Relaxed structures from a DFT study of N on S's site beside a vacancy of S in the same plane in free-standing monolayer 2H-WS2

They can include metastable forms and reference structures, such as a clean host or a free molecule. Learned potentials proposed many of the starting structures, and made any amorphous part.

A slab (NS70W36, charge +1), relaxed in rev-vdW-DF2:
107
Lattice="19.0394 0 0 -9.5197 16.4886 0 0 0 19" pbc="T T F"
S -0.022 1.826 7.764
S -1.598 4.593 7.851
S 3.19 1.835 7.997
S 12.691 1.839 8.05
S 15.874 1.832 7.969
S 1.583 4.618 7.962
S 14.28 4.604 7.995
S -3.192 7.323 7.987
S 0.014 7.327 7.977
S -1.584 10.087 8.03
S -3.167 12.823 8.049
S -7.929 15.559 8.016
S -4.742 15.566 8.034
S 4.747 15.564 8.044
S 7.924 15.565 8.028
S 6.358 1.839 8.059
S 9.521 1.841 8.07
S 4.753 4.595 8.064
S 7.932 4.59 8.084
S 11.106 4.589 8.071
S 3.179 7.338 8.058
S 6.346 7.33 8.088
S 9.513 7.329 8.088
S 12.681 7.33 8.059
S -4.766 10.073 8.05
S 1.593 10.078 8.053
S 4.761 10.073 8.082
S 7.929 10.072 8.088
S 11.1 10.072 8.076
S -6.342 12.815 8.058
S 0.005 12.828 8.056
S 3.173 12.82 8.07
S 6.341 12.816 8.075
S 9.514 12.815 8.064
S -1.577 15.576 8.058
S 1.585 15.574 8.061
W -1.506 2.795 9.439
W 0.004 0.095 9.531
W 1.481 2.72 9.48
W -3.102 5.462 9.502
W -0.076 5.453 9.483
W 3.171 0.011 9.58
W 6.344 0.001 9.624
W 9.524 0.005 9.639
W 12.702 0.01 9.625
W 15.867 0.023 9.588
W 4.743 2.743 9.61
W 7.932 2.752 9.647
W 11.118 2.754 9.638
W 14.335 2.763 9.571
W 3.127 5.496 9.611
W 12.722 5.496 9.625
W -4.748 8.229 9.614
W -1.584 8.215 9.563
W 1.569 8.228 9.61
W -6.341 10.989 9.638
W -3.171 10.983 9.618
W -0.001 10.985 9.621
W 3.167 10.988 9.647
W -7.935 13.75 9.615
W -4.755 13.742 9.621
W -1.585 13.74 9.629
W 1.586 13.742 9.639
W 4.76 13.748 9.64
W 7.932 13.764 9.627
W 6.329 5.493 9.655
W 9.526 5.495 9.659
W 4.751 8.239 9.654
W 7.929 8.245 9.667
W 11.11 8.242 9.652
W 6.342 10.993 9.659
W 9.52 10.998 9.653
N -0.047 1.89 10.447
S 3.078 1.851 11.124
S 15.996 1.92 11.096
S 1.431 4.516 11.095
S 14.403 4.579 11.136
S -3.117 7.245 11.127
S -0.053 7.231 11.122
S -7.962 15.635 11.137
S 7.959 15.652 11.145
S 6.323 1.83 11.2
S 9.529 1.835 11.216
S 12.749 1.855 11.18
S 4.705 4.565 11.195
S 7.926 4.577 11.229
S 11.142 4.58 11.215
S 3.133 7.31 11.201
S 6.332 7.322 11.236
S 9.527 7.327 11.235
S 12.721 7.319 11.206
S -1.587 10.034 11.173
S -4.742 10.057 11.198
S 1.565 10.053 11.202
S 4.747 10.074 11.23
S 7.933 10.085 11.236
S 11.116 10.081 11.223
S -6.344 12.838 11.196
S -3.172 12.816 11.198
S -0.005 12.815 11.205
S 3.17 12.829 11.217
S 6.35 12.847 11.214
S 9.524 12.852 11.204
S -4.778 15.584 11.184
S -1.59 15.573 11.206
S 1.597 15.581 11.21
S 4.778 15.603 11.194

A slab (NS70W36, net moment 1 μB), relaxed in rev-vdW-DF2:
107
Lattice="19.0394 0 0 -9.5197 16.4886 0 0 0 19" pbc="T T F"
S -0.019 1.821 7.765
S -1.596 4.582 7.853
S 3.187 1.835 7.991
S 12.693 1.838 8.044
S 15.874 1.832 7.96
S 1.58 4.611 7.959
S 14.283 4.602 7.994
S -3.19 7.319 7.987
S 0.013 7.322 7.978
S -1.585 10.085 8.03
S -7.933 15.56 8.009
S -4.746 15.567 8.032
S 4.754 15.567 8.041
S 7.928 15.561 8.016
S 6.353 1.839 8.056
S 9.522 1.841 8.069
S 4.754 4.594 8.057
S 7.931 4.588 8.082
S 11.107 4.588 8.069
S 3.178 7.331 8.056
S 6.345 7.329 8.087
S 9.514 7.329 8.088
S 12.683 7.329 8.058
S -4.766 10.072 8.051
S 1.594 10.075 8.054
S 4.762 10.072 8.082
S 7.929 10.072 8.087
S 11.101 10.072 8.075
S -6.346 12.817 8.054
S -3.169 12.824 8.05
S 0.006 12.828 8.057
S 3.176 12.82 8.07
S 6.344 12.817 8.071
S 9.515 12.815 8.06
S -1.579 15.577 8.058
S 1.588 15.575 8.061
W -1.5 2.776 9.435
W -0.003 0.096 9.524
W 1.484 2.721 9.477
W -0.081 5.449 9.485
W -3.094 5.461 9.503
W 3.164 0.01 9.577
W 6.342 0.003 9.623
W 9.524 0.005 9.638
W 12.707 0.01 9.623
W 15.879 0.025 9.582
W 4.737 2.748 9.607
W 7.93 2.75 9.645
W 11.122 2.754 9.635
W 14.331 2.768 9.567
W 3.129 5.487 9.608
W 12.722 5.495 9.622
W -4.746 8.227 9.613
W -1.585 8.213 9.563
W 1.569 8.223 9.61
W -6.342 10.99 9.637
W -3.171 10.983 9.618
W -0.001 10.983 9.621
W 3.168 10.987 9.646
W -4.76 13.744 9.62
W -1.585 13.74 9.629
W 1.589 13.743 9.638
W -7.937 13.752 9.613
W 4.764 13.751 9.638
W 7.937 13.76 9.623
W 6.33 5.492 9.653
W 9.526 5.495 9.658
W 4.748 8.237 9.653
W 7.93 8.243 9.666
W 11.112 8.242 9.651
W 6.344 10.995 9.658
W 9.52 10.997 9.651
N -0.044 1.89 10.471
S 3.07 1.852 11.123
S 15.998 1.924 11.095
S 1.429 4.51 11.099
S 14.404 4.579 11.136
S -3.115 7.242 11.133
S -0.055 7.226 11.125
S -7.971 15.64 11.139
S 7.967 15.653 11.148
S 6.317 1.832 11.199
S 9.531 1.836 11.213
S 12.753 1.856 11.178
S 4.705 4.564 11.196
S 7.926 4.576 11.227
S 11.143 4.579 11.214
S 3.132 7.301 11.201
S 6.331 7.32 11.234
S 9.528 7.326 11.234
S 12.723 7.317 11.206
S -1.587 10.032 11.172
S 1.566 10.049 11.201
S -4.743 10.056 11.198
S 4.748 10.073 11.228
S 7.934 10.084 11.235
S 11.116 10.081 11.222
S -6.349 12.841 11.198
S -3.175 12.818 11.196
S -0.003 12.815 11.203
S 3.175 12.83 11.215
S 6.355 12.85 11.214
S 9.524 12.854 11.204
S -4.784 15.588 11.181
S -1.592 15.574 11.204
S 1.601 15.583 11.207
S 4.79 15.608 11.19

A slab (NS70W36, charge -1), relaxed in rev-vdW-DF2:
107
Lattice="19.0394 0 0 -9.5197 16.4886 0 0 0 19" pbc="T T F"
S -0.016 1.813 7.763
S -1.595 4.562 7.863
S 3.182 1.839 7.99
S 12.695 1.837 8.041
S 15.874 1.833 7.953
S 1.575 4.601 7.96
S 14.285 4.602 8.001
S -3.187 7.313 7.994
S 0.011 7.314 7.987
S -1.585 10.084 8.034
S -7.94 15.561 8.007
S -4.752 15.57 8.035
S 4.761 15.569 8.04
S 7.935 15.558 8.007
S 6.349 1.84 8.056
S 9.522 1.84 8.071
S 4.756 4.594 8.054
S 7.932 4.587 8.085
S 11.108 4.588 8.071
S 3.176 7.325 8.059
S 6.344 7.329 8.09
S 9.516 7.329 8.092
S 12.686 7.33 8.064
S -4.765 10.071 8.057
S 1.593 10.07 8.06
S 4.761 10.072 8.086
S 7.929 10.071 8.091
S 11.103 10.072 8.08
S -6.349 12.819 8.056
S -3.172 12.825 8.055
S 0.006 12.827 8.062
S 3.178 12.82 8.073
S 6.347 12.819 8.07
S 9.516 12.812 8.061
S -1.581 15.577 8.061
S 1.591 15.575 8.064
W -1.485 2.745 9.437
W -0.008 0.105 9.519
W 1.482 2.721 9.477
W -0.089 5.445 9.494
W -3.082 5.46 9.511
W 3.156 0.012 9.577
W 6.338 0.005 9.625
W 9.524 0.004 9.639
W 12.712 0.011 9.623
W 15.891 0.026 9.576
W 7.928 2.748 9.647
W 4.734 2.753 9.607
W 11.125 2.752 9.636
W 14.326 2.774 9.567
W 3.134 5.479 9.608
W 12.722 5.496 9.625
W -4.743 8.225 9.619
W -1.586 8.213 9.569
W 1.568 8.217 9.615
W -6.342 10.993 9.642
W -3.171 10.984 9.622
W -0.001 10.982 9.625
W 3.167 10.987 9.65
W -4.764 13.746 9.624
W -1.586 13.741 9.632
W 1.591 13.743 9.641
W -7.94 13.753 9.616
W 4.768 13.753 9.638
W 7.941 13.758 9.623
W 6.331 5.492 9.654
W 9.527 5.493 9.66
W 4.745 8.235 9.656
W 7.929 8.242 9.669
W 11.113 8.242 9.656
W 6.345 10.998 9.66
W 9.52 10.996 9.655
N -0.041 1.895 10.51
S 3.06 1.857 11.125
S 16.001 1.928 11.093
S 1.431 4.502 11.106
S 14.407 4.579 11.141
S -3.111 7.24 11.145
S -0.058 7.22 11.133
S -7.983 15.649 11.144
S 6.311 1.835 11.201
S 9.531 1.836 11.214
S 12.757 1.856 11.18
S 4.706 4.565 11.198
S 7.926 4.574 11.228
S 11.144 4.577 11.216
S 3.132 7.293 11.205
S 6.33 7.319 11.235
S 9.528 7.325 11.237
S 12.724 7.316 11.21
S -1.587 10.033 11.177
S 1.566 10.045 11.204
S -4.742 10.056 11.202
S 4.749 10.073 11.23
S 7.934 10.084 11.237
S 11.117 10.082 11.226
S -6.353 12.845 11.203
S -3.178 12.821 11.199
S -0.003 12.816 11.205
S 3.178 12.832 11.216
S 6.359 12.854 11.217
S 9.524 12.854 11.207
S -4.793 15.594 11.182
S -1.595 15.576 11.205
S 1.605 15.585 11.207
S 4.802 15.613 11.187
S 7.978 15.657 11.152

A slab (NS70W36, charge -2, net moment 1 μB), relaxed in rev-vdW-DF2:
107
Lattice="19.0394 0 0 -9.5197 16.4886 0 0 0 19" pbc="T T F"
S -0.021 1.832 7.769
S -1.594 4.585 7.858
S 1.614 4.589 7.927
S 3.184 1.835 7.986
S 6.352 1.833 8.048
S 12.686 1.829 8.03
S 15.881 1.847 7.96
S 4.77 4.589 8.04
S 14.25 4.588 7.97
S -3.185 7.319 7.981
S 0.015 7.332 7.965
S 3.183 7.33 8.043
S -1.585 10.074 8.035
S -7.946 15.572 8.012
S -4.754 15.567 8.034
S 4.765 15.577 8.041
S 7.939 15.573 8.016
S 9.517 1.833 8.063
S 7.934 4.584 8.075
S 11.098 4.583 8.059
S 6.349 7.332 8.08
S 9.515 7.33 8.083
S 12.683 7.331 8.052
S -4.764 10.073 8.051
S 1.595 10.077 8.052
S 4.765 10.079 8.08
S 7.931 10.078 8.088
S 11.102 10.077 8.077
S -6.351 12.824 8.057
S -3.172 12.824 8.054
S 0.005 12.825 8.06
S 3.18 12.826 8.072
S 6.349 12.829 8.071
S 9.516 12.821 8.063
S -1.583 15.572 8.059
S 1.588 15.57 8.061
W -0.01 0.128 9.527
W 1.487 2.727 9.474
W -1.49 2.787 9.451
W -0.024 5.433 9.456
W 15.893 5.421 9.481
W 3.16 0.015 9.578
W 6.338 0.002 9.622
W 9.522 0.001 9.635
W 12.706 0.01 9.62
W 15.889 0.04 9.58
W 7.927 2.744 9.639
W 11.117 2.747 9.626
W 4.742 2.752 9.599
W 14.306 2.776 9.557
W 3.149 5.476 9.588
W 6.336 5.492 9.644
W 12.712 5.488 9.61
W -4.743 8.222 9.603
W -1.58 8.195 9.56
W 1.573 8.218 9.597
W 4.75 8.237 9.644
W 11.112 8.242 9.647
W -6.341 10.994 9.639
W -3.17 10.983 9.62
W -0.002 10.982 9.621
W 3.169 10.989 9.644
W -4.763 13.746 9.624
W -1.587 13.737 9.632
W 1.588 13.742 9.639
W -7.941 13.759 9.618
W 4.768 13.76 9.639
W 7.942 13.767 9.627
W 9.524 5.493 9.651
W 7.931 8.245 9.661
W 6.346 11.004 9.657
W 9.521 11.001 9.652
N -0.034 1.911 10.523
S 3.068 1.863 11.121
S 15.993 1.949 11.098
S 1.453 4.504 11.101
S 14.382 4.567 11.145
S -3.124 7.21 11.12
S -0.038 7.199 11.112
S -7.983 15.657 11.146
S 6.313 1.834 11.196
S 9.528 1.834 11.207
S 12.747 1.855 11.173
S 4.712 4.566 11.187
S 7.926 4.573 11.219
S 11.139 4.574 11.206
S 3.135 7.291 11.185
S 6.332 7.32 11.225
S 9.528 7.324 11.228
S 12.725 7.312 11.195
S -4.741 10.049 11.195
S -1.586 10.017 11.167
S 1.568 10.04 11.196
S 4.75 10.073 11.222
S 7.934 10.086 11.231
S 11.117 10.08 11.22
S -6.353 12.845 11.202
S -3.177 12.817 11.199
S -0.003 12.811 11.205
S 3.178 12.832 11.214
S 6.359 12.859 11.217
S 9.524 12.858 11.207
S -4.791 15.593 11.182
S -1.595 15.574 11.203
S 1.601 15.583 11.205
S 4.798 15.621 11.188
S 7.977 15.67 11.155
